Relaxed structures: amorphous Hf92Si8 oxynitride with 16% N

A learned potential made each cell by melting and quenching, and DFT then relaxed it at 0 K.

A cell of the glass, with its volume free (Hf31N10O53Si3), relaxed in r2SCAN+rVV10:
97
Lattice="10.6296 0 0 0 10.6296 0 0 0 10.6296" pbc="T T T"
O 4.266 3.91 0.085
O 7.096 8.206 0.063
O 4.835 9.478 0.123
O 7.735 0.037 0.543
O 0.009 7.695 0.612
Hf 3.616 7.744 0.842
O 2.59 6.093 0.857
O 0.507 1.975 0.978
O 2.878 0.791 1.072
Hf 9.308 1.119 1.243
O 6.303 4.976 1.221
Hf 4.216 2.314 1.282
Hf 8.245 4.195 1.266
O 8.685 6.247 1.542
Hf 6.316 9.375 1.592
Hf 1.418 4.657 1.865
O 5.337 7.484 1.947
O 5.687 0.803 2.013
O 10.522 10.381 2.142
O 7.865 2.215 2.198
O 10.074 4.233 2.206
O 2.425 8.656 2.224
N 2.637 3.061 2.564
Hf 0.301 8.359 2.562
Hf 1.51 1.235 2.658
O 5.306 2.997 2.974
Si 6.481 1.784 3.091
Hf 5.823 5.766 3.081
O 7.408 9.349 3.229
N 0.962 6.213 3.26
O 3.908 5.363 3.389
N 7.619 4.693 3.452
Hf 9.408 5.778 3.488
O 4.977 9.284 3.66
N 9.389 7.796 3.764
O 0.116 2.01 3.928
N 2.783 0.566 4.131
Hf 3.027 9.194 4.126
Hf 3.733 3.65 4.322
Si 6.372 8.841 4.382
O 0.974 8.982 4.476
O 6.301 7.2 4.611
N 6.84 1.631 4.695
Si 1.563 5.993 4.822
Hf 7.448 3.63 5.197
O 1.856 4.376 5.158
O 9.58 4.502 5.226
O 5.639 4.714 5.266
O 2.794 7.007 5.279
Hf 9.999 8.365 5.568
Hf 0.005 2.784 5.666
O 6.59 9.496 5.804
O 0.394 6.495 5.932
O 3.768 2.552 6.147
O 3.271 9.495 6.142
Hf 2.702 0.808 6.174
O 8.778 2.274 6.252
O 9.235 10.083 6.318
Hf 7.442 0.544 6.445
O 8.422 7.088 6.393
Hf 6.469 6.301 6.591
O 0.834 1.251 6.726
N 7.635 4.625 7.126
Hf 9.549 5.559 7.132
Hf 2.87 7.804 7.149
O 4.852 7.481 7.328
O 0.88 8.76 7.434
O 6.309 1.909 7.559
O 3.566 0.656 7.983
O 10.234 3.682 7.971
Hf 4.438 2.612 8.148
Hf 10.205 10.466 8.121
O 4.739 4.609 8.232
O 2.049 6.359 8.334
Hf 8.261 3.054 8.429
O 6.333 9.944 8.364
N 8.551 0.982 8.525
O 6.895 6.736 8.649
O 2.497 3.091 8.78
O 10.014 6.46 8.83
Hf 5.626 8.238 9.121
O 9.67 8.967 9.306
O 1.067 0.576 9.383
Hf 0.813 7.831 9.356
N 2.78 8.619 9.548
Hf 6.706 0.797 9.59
Hf 2.868 5.014 9.642
Hf 0.62 2.767 9.666
Hf 3.023 0.027 9.813
O 6.66 2.99 9.77
Hf 6.021 5.019 9.837
O 4.712 1.409 9.984
O 8.142 5.049 9.987
O 4.631 6.577 10.028
Hf 8.72 7.081 10.346
O 9.149 2.713 10.453
N 1.082 4.462 10.496

A cell of the glass, with its volume free (Hf31N10O53Si3), relaxed in r2SCAN+rVV10:
97
Lattice="10.5805 0 0 0 10.5805 0 0 0 10.5805" pbc="T T T"
Hf 3.601 0.023 0.239
O 5.575 5.708 0.24
O 7.19 0.237 0.343
O 9.246 2.25 0.323
O 10.336 10.186 0.31
Hf 2.826 6.758 0.436
O 6.869 3.35 0.688
Hf 9.797 6.547 0.8
Si 6.596 6.815 0.817
Hf 4.818 3.72 1.036
O 3.153 8.626 1.168
N 1.797 0.584 1.286
O 7.814 6.07 1.649
N 1.073 7.129 1.608
N 9.193 8.381 1.606
Hf 7.548 1.658 1.741
O 3.109 5.331 1.753
O 10.341 4.847 1.893
Hf 0.954 9.244 1.877
O 5.833 7.614 2.036
O 4.399 0.014 2.139
O 3.585 2.86 2.377
O 5.539 4.815 2.74
O 6.053 2.23 2.806
O 8.281 0.07 2.962
Hf 2.772 1.031 3.038
O 9.043 2.603 2.993
Si 9.626 4.11 3.127
Hf 4.324 8.787 3.141
Si 8.838 9.065 3.073
Hf 1.742 5.693 3.172
Hf 6.747 6.103 3.612
N 2.383 9.575 3.623
O 10.328 9.538 3.718
O 0.917 1.698 3.803
O 8.591 5.062 3.971
O 3.066 7.087 4.009
O 7.943 8.089 4.02
Hf 4.878 3.292 4.069
O 0.378 4.172 4.143
Hf 9.614 1.061 4.391
O 0.483 6.796 4.543
O 5.351 9.916 4.541
O 2.917 4.563 4.7
O 5.518 7.365 4.678
N 3.459 1.887 4.817
Hf 1.597 8.404 5.137
O 5.867 4.821 5.243
O 6.024 2.228 5.436
Hf 1.692 2.833 5.385
O 8.693 2.468 5.727
Hf 10.04 5.394 5.693
Hf 6.904 8.898 5.694
O 8.335 10.408 5.67
Hf 4.027 6.121 5.755
Hf 4.714 0.727 5.923
O 0.212 1.111 6.098
Hf 7.13 3.501 6.539
O 8.265 5.175 6.555
O 3.157 10.057 6.561
O 0.55 4.015 6.727
N 2.602 7.37 6.727
O 0.528 9.198 6.74
O 7.851 7.856 7.004
O 5.749 9.861 7.145
O 2.317 2.147 7.176
O 5.226 7.031 7.238
Hf 8.949 0.931 7.318
O 3.983 4.6 7.361
N 10.339 6.361 7.414
Hf 1.562 0.303 7.576
O 4.898 1.702 7.745
Hf 4.079 8.636 7.903
N 7.61 2.266 8.21
Hf 0.963 7.81 8.16
Hf 8.417 6.486 8.251
O 6.879 4.886 8.55
O 10.461 0.898 8.637
O 7.997 10.21 8.564
Hf 0.563 4.748 8.663
Hf 3.449 2.691 8.838
Hf 4.995 5.638 8.755
O 2.229 9.198 8.928
Hf 6.143 0.672 9.032
O 2.389 0.986 9.371
O 3.99 7.249 9.427
O 1.512 6.264 9.534
O 9.781 7.833 9.508
O 4.877 9.741 9.499
O 1.371 3.244 9.688
N 9.421 5.079 9.701
Hf 8.098 3.527 9.781
O 3.805 4.373 9.929
O 7.293 7.574 10.116
Hf 8.598 9.374 10.335
N 4.721 1.83 10.363
Hf 0.549 1.486 10.484

A cell of the glass, with its volume free (Hf32N10O53Si2), relaxed in r2SCAN+rVV10:
97
Lattice="10.6015 0 0 0 10.6015 0 0 0 10.6015" pbc="T T T"
O 0.681 6.141 0.141
Hf 1.372 10.072 0.101
Hf 9.037 0.801 0.188
O 4.875 3.05 0.216
N 9.709 9.416 0.248
Hf 4.122 1.145 0.521
O 2.1 2.086 0.473
Hf 9.746 7.424 0.531
Hf 0.435 4.284 0.881
O 5.325 5.602 0.895
O 9.849 2.619 1.021
O 7.965 6.69 1.202
O 3.741 7.599 1.167
O 7.121 3.603 1.375
O 1.141 8.54 1.436
O 2.967 10.331 1.416
O 0.419 0.547 1.589
Hf 5.904 7.438 1.846
O 5.509 0.519 1.986
Hf 5.185 4.002 2.127
N 8.242 0.729 2.163
O 9.579 4.743 2.209
N 1.726 4.041 2.348
O 3.766 2.331 2.39
O 7.15 8.934 2.396
Hf 9.961 9.678 2.548
Hf 1.57 2.023 2.598
Hf 8.612 2.822 2.629
O 9.78 7.644 2.699
Hf 2.774 8.683 2.702
Si 6.858 10.494 2.732
Hf 8.517 6.092 3.132
O 6.509 6.029 3.326
O 4.116 5.164 3.478
O 4.648 7.979 3.496
O 6.037 2.869 3.679
O 10.302 1.83 3.773
Hf 4.586 1.318 3.932
Hf 2.147 5.258 3.935
O 1.75 7.205 3.923
O 1.056 9.703 3.866
O 3.624 10.166 4.008
O 8.218 4.079 4.295
N 6.394 0.025 4.399
N 9.327 9.598 4.52
O 2.304 1.873 4.573
O 0.617 4.225 4.773
Hf 5.178 6.374 4.888
O 9.549 6.375 4.908
Hf 0.171 8.003 5.156
Hf 0.11 0.45 5.28
O 6.478 7.949 5.385
Hf 4.817 9.304 5.392
Hf 6.55 3.181 5.656
Hf 7.713 9.538 5.729
O 2.999 4.794 5.832
O 4.935 1.899 5.853
Hf 9.502 4.578 5.894
O 3.872 7.602 6.035
Hf 1.796 3.16 6.103
N 5.706 4.874 6.116
O 8.357 2.917 6.58
O 0.809 9.55 6.577
O 9.102 0.194 6.673
O 3.457 10.216 6.73
O 1.146 7.099 6.844
O 9.092 8.181 6.751
O 0.39 1.901 6.868
O 5.989 10.169 7.047
O 0.423 4.521 7.217
O 8.385 5.541 7.252
Hf 2.589 8.517 7.468
Hf 4.292 4.517 7.568
N 3.048 2.784 7.747
Hf 4.449 1.128 7.792
Si 8.425 7.032 7.808
Hf 9.076 1.671 8.006
O 5.709 2.926 8.092
O 7.027 7.736 8.121
Hf 9.961 9.345 8.425
Hf 0.84 5.915 8.598
O 2.93 5.981 8.681
O 4.202 8.459 8.729
O 5.501 5.35 9.011
N 9.629 7.19 8.999
Hf 6.354 9.414 9.001
N 8.156 10.483 9.003
Hf 1.595 2.152 9.115
O 1.32 8.754 9.102
O 2.944 0.556 9.349
N 0.055 0.785 9.268
O 0.798 3.948 9.515
O 5.391 0.566 9.589
O 8.116 2.549 9.576
Hf 6.482 3.752 9.898
Hf 4.38 6.872 9.967
O 5.967 8.158 10.548

A cell of the glass, with its volume free (Hf31N10O53Si3), relaxed in r2SCAN+rVV10:
97
Lattice="10.6035 0 0 0 10.6035 0 0 0 10.6035" pbc="T T T"
O 8.644 7.92 0.069
O 6.081 8.494 0.112
Hf 0.034 1.404 0.18
Hf 3.615 3.155 0.205
O 3.333 5.214 0.248
Hf 5.104 10.235 0.332
O 0.776 10.075 0.628
Hf 6.968 4.251 0.674
N 6.973 0.497 0.79
O 1.855 2.138 0.924
O 8.98 5.069 0.947
Hf 7.735 9.16 1.223
O 4.319 1.45 1.253
O 9.321 2.316 1.34
O 6.32 6.021 1.256
Hf 2.345 6.774 1.614
Hf 2.512 0.272 1.782
O 0.375 7.284 1.79
O 1.272 5.002 1.98
O 3.853 3.784 2.29
O 4.282 9.829 2.287
Hf 7.977 1.473 2.499
Si 5.788 6.824 2.488
N 6.691 3.317 2.551
O 4.187 6.977 2.629
O 8.884 10.104 2.575
Hf 9.986 5.714 2.668
O 6.505 8.314 2.688
O 2.151 8.626 2.759
O 0.769 0.326 2.893
Hf 0.062 9.01 2.892
Hf 4.926 2.156 3.061
Hf 2.103 3.672 3.318
O 9.121 7.534 3.353
O 2.901 1.667 3.505
O 6.309 0.798 3.671
O 8.792 4.576 3.941
O 6.402 6.23 3.874
O 0.553 2.576 4.017
Hf 3.857 8.707 3.994
O 0.554 5.09 4.345
O 8.591 1.832 4.425
Hf 6.875 4.395 4.509
Hf 7.524 8.104 4.55
Hf 1.197 0.784 4.779
O 0.328 9.405 4.914
O 5.487 2.853 5.022
O 2.971 4.228 5.02
N 2.9 10.127 5.101
Hf 9.875 3.341 5.322
N 2.846 7.278 5.332
O 5.475 8.292 5.403
O 7.55 9.873 5.462
Hf 6.977 1.38 5.572
O 8.232 6.808 5.836
Hf 1.654 5.608 5.964
O 7.942 3.478 6.17
O 5.204 0.405 6.333
O 2.932 1.9 6.366
N 5.725 5.172 6.35
Hf 1.697 8.72 6.415
Si 3.573 0.34 6.458
N 10.58 1.347 6.472
O 0.142 6.975 6.6
Hf 4.254 3.593 6.745
Hf 4.502 6.838 6.673
O 0.545 3.983 6.837
Si 9.158 7.144 7.169
Hf 6.444 9.529 7.28
N 3.229 5.273 7.383
O 7.679 0.781 7.453
N 2.817 10.135 7.662
O 5.887 2.802 7.81
Hf 7.06 4.504 7.806
N 8.306 8.586 7.826
Hf 9.643 10.575 7.848
Hf 1.322 2.324 7.873
O 2.69 7.711 8.024
O 0.344 9.05 8.004
O 5.635 7.838 8.063
N 8.706 5.903 8.287
O 3.074 3.003 8.83
O 0.809 0.693 8.969
O 5.771 10.591 8.984
Hf 2.614 6.064 9.195
Hf 7.04 1.551 9.384
O 6.34 5.489 9.439
Hf 7.234 7.31 9.383
Hf 1.884 9.392 9.352
O 0.189 3.057 9.461
O 8.034 3.45 9.497
O 0.749 5.838 9.46
O 8.972 0.731 9.602
Hf 9.769 4.759 9.703
O 5.645 2.979 10.423
O 3.184 10.449 10.44
O 2.532 7.732 10.534

A cell of the glass, with its volume free (Hf31N10O53Si3), relaxed in r2SCAN+rVV10:
97
Lattice="10.6964 0 0 0 10.6964 0 0 0 10.6964" pbc="T T T"
O 6.784 2.885 0.109
O 3.041 3.533 0.137
Hf 5.186 9.85 0.113
Hf 10.412 9.607 0.305
O 6.784 5.581 0.369
O 4.047 0.663 0.621
O 6.452 8.098 0.562
O 3.838 8.382 0.628
O 9.153 5.66 0.906
O 0.933 8.116 0.852
Si 10.673 2.084 0.974
Hf 5.129 6.475 0.994
N 1.022 5.405 1.071
O 9.624 3.245 1.212
Hf 7.784 4.08 1.346
N 9.032 8.275 1.44
O 10.177 0.612 1.553
O 3.143 6.331 1.715
N 6.326 10.429 1.774
O 1.355 2.235 1.885
Hf 2.514 4.346 1.93
O 4.689 4.58 2.032
Hf 10.434 6.858 2.252
Hf 7.292 8.767 2.41
O 7.159 2.604 2.638
Hf 3.189 8.115 2.672
O 5.328 7.703 2.83
O 7.193 5.175 3.195
O 1.364 7.497 3.266
Hf 6.605 0.843 3.377
O 2.475 9.872 3.393
Hf 5.702 3.814 3.518
O 4.753 1.846 3.626
O 9.891 5.326 3.577
Hf 0.239 1.037 3.652
O 8.136 10.353 3.909
O 2.023 4.388 3.989
O 9.755 7.697 4.159
N 9.742 2.421 4.384
O 7.378 8.066 4.387
Hf 3.593 0.443 4.528
O 0.02 10.053 4.624
O 1.849 1.601 4.72
N 3.444 7.433 4.717
Hf 8.322 6.19 4.772
O 5.383 10.087 4.769
Hf 0.237 4.324 4.956
Hf 5.417 7.988 5.045
O 4.685 4.397 5.075
Hf 1.4 8.451 5.068
O 6.842 2.742 5.18
Hf 9.013 9.14 5.433
Si 8.49 2.854 5.467
Hf 3.021 5.613 5.619
O 8.812 4.451 5.763
O 6.369 6.259 5.792
N 1.011 6.111 5.965
O 2.621 9.731 6.161
N 4.022 1.225 6.37
Hf 5.154 2.946 6.537
O 8.937 7.178 6.491
Hf 2.114 2.011 6.76
O 8.603 2.037 6.845
O 0.461 3.263 6.795
O 3.119 3.785 6.832
O 0.202 8.786 6.788
O 5.332 8.407 6.993
O 8.033 9.897 7.085
O 3.722 6.106 7.448
Hf 5.16 10.423 7.379
Hf 10.666 6.93 7.547
O 0.791 0.755 7.594
O 6.135 1.517 7.737
Hf 5.74 6.302 7.684
Hf 10.033 2.169 8.201
N 5.605 4.172 8.17
Hf 1.831 9.741 8.211
O 2.946 2.25 8.691
Si 8.036 10.154 8.689
O 7.066 7.082 8.807
O 1.496 7.859 8.807
O 3.799 10.101 8.789
Hf 7.159 2.855 8.95
Hf 3.415 4.351 8.87
N 9.005 3.732 9.065
O 1.521 5.216 9.138
O 8.61 0.925 9.154
O 6.451 10.053 9.161
O 9.852 6.462 9.351
O 8.995 9.106 9.54
O 4.06 6.04 9.999
O 0.468 2.448 10.142
N 1.254 10.542 10.067
Hf 10.429 4.693 10.226
Hf 8.162 7.111 10.429
Hf 2.542 1.495 10.471
Hf 2.126 6.803 10.499

A cell of the glass, with its volume free (Hf32N10O53Si2), relaxed in r2SCAN+rVV10:
97
Lattice="10.5296 0 0 0 10.5296 0 0 0 10.5296" pbc="T T T"
O 8.772 1.377 0.166
O 4.866 2.442 0.342
O 0.151 6.88 0.368
O 7.885 7.409 0.5
Hf 7.107 2.435 0.621
O 2.289 4.595 0.616
O 1.373 9.203 0.602
O 6.519 0.376 0.681
Hf 0.881 0.638 0.96
Hf 4.593 0.597 1.115
Si 9.259 6.994 1.206
Hf 4.411 4.329 1.286
Hf 8.174 9.815 1.381
Hf 0.362 4.5 1.504
N 6.136 5.606 1.618
Hf 2.23 7.54 1.678
O 8.452 3.164 1.893
O 9.078 5.549 1.909
N 0.6 2.541 1.969
O 9.935 0.117 2.085
O 2.625 0.678 2.062
O 4.037 8.676 2.128
O 3.704 6.156 2.21
O 9.501 8.184 2.254
O 6.019 3.141 2.376
O 6.897 8.806 2.635
N 1.12 6.053 2.886
Hf 5.505 7.243 2.93
O 7.708 0.749 2.962
Hf 7.434 4.585 3.043
O 5.035 0.589 3.145
N 3.555 3.564 3.097
Hf 9.387 1.846 3.239
O 1.728 8.737 3.274
Hf 2.022 2.188 3.44
Hf 3.467 9.779 3.896
Hf 2.824 5.334 4.017
Hf 10.51 7.844 3.965
O 9.38 3.799 4.066
O 7.028 6.308 4.14
Hf 5.037 2.364 4.236
O 0.488 1.098 4.303
Hf 7.049 10.005 4.429
O 5.307 8.894 4.468
O 9.005 9.309 4.512
O 4.347 6.536 4.571
O 6.667 3.569 4.75
O 3.199 1.167 4.769
O 1.536 3.614 4.877
O 9.569 6.554 5.221
O 8.656 1.28 5.314
Hf 10.443 4.749 5.485
O 1.618 6.08 5.569
O 0.649 8.79 5.616
O 3.188 8.755 5.611
N 6.005 1.059 5.728
Hf 10.153 10.475 5.777
O 3.99 3.576 5.944
Hf 7.73 6.433 6.146
Hf 4.994 7.793 6.193
Hf 7.478 2.571 6.306
N 7.084 8.356 6.429
O 8.532 4.484 6.486
O 5.831 5.858 6.715
Hf 2.223 2.852 6.773
Hf 1.879 7.72 6.76
O 0.911 1.092 6.982
O 0.438 4.026 7.309
Hf 5.252 0.79 7.621
O 3.613 6.951 7.606
O 4.804 9.37 7.554
O 9.495 9.678 7.565
Hf 4.801 4.477 7.675
O 5.992 2.876 7.774
N 3.251 1.399 7.901
O 8.739 2.477 7.986
Si 1.9 0.425 8.187
O 2.837 4.22 8.18
O 0.719 6.825 8.27
N 1.97 9.257 8.279
O 7.113 0.202 8.437
N 8.173 6.424 8.391
Hf 7.616 8.551 8.444
Hf 9.103 4.468 8.524
Hf 9.09 0.698 8.879
Hf 3.922 8.442 9.171
O 0.798 0.826 9.449
Hf 1.776 5.408 9.355
O 5.888 7.801 9.406
Hf 0.373 8.5 9.515
O 4.931 5.048 9.685
O 7.607 4.089 9.923
O 0.018 4.473 9.962
N 9.096 9.35 10.004
Hf 6.699 5.991 10.123
O 3.984 10.169 10.074
O 2.712 7.108 10.182
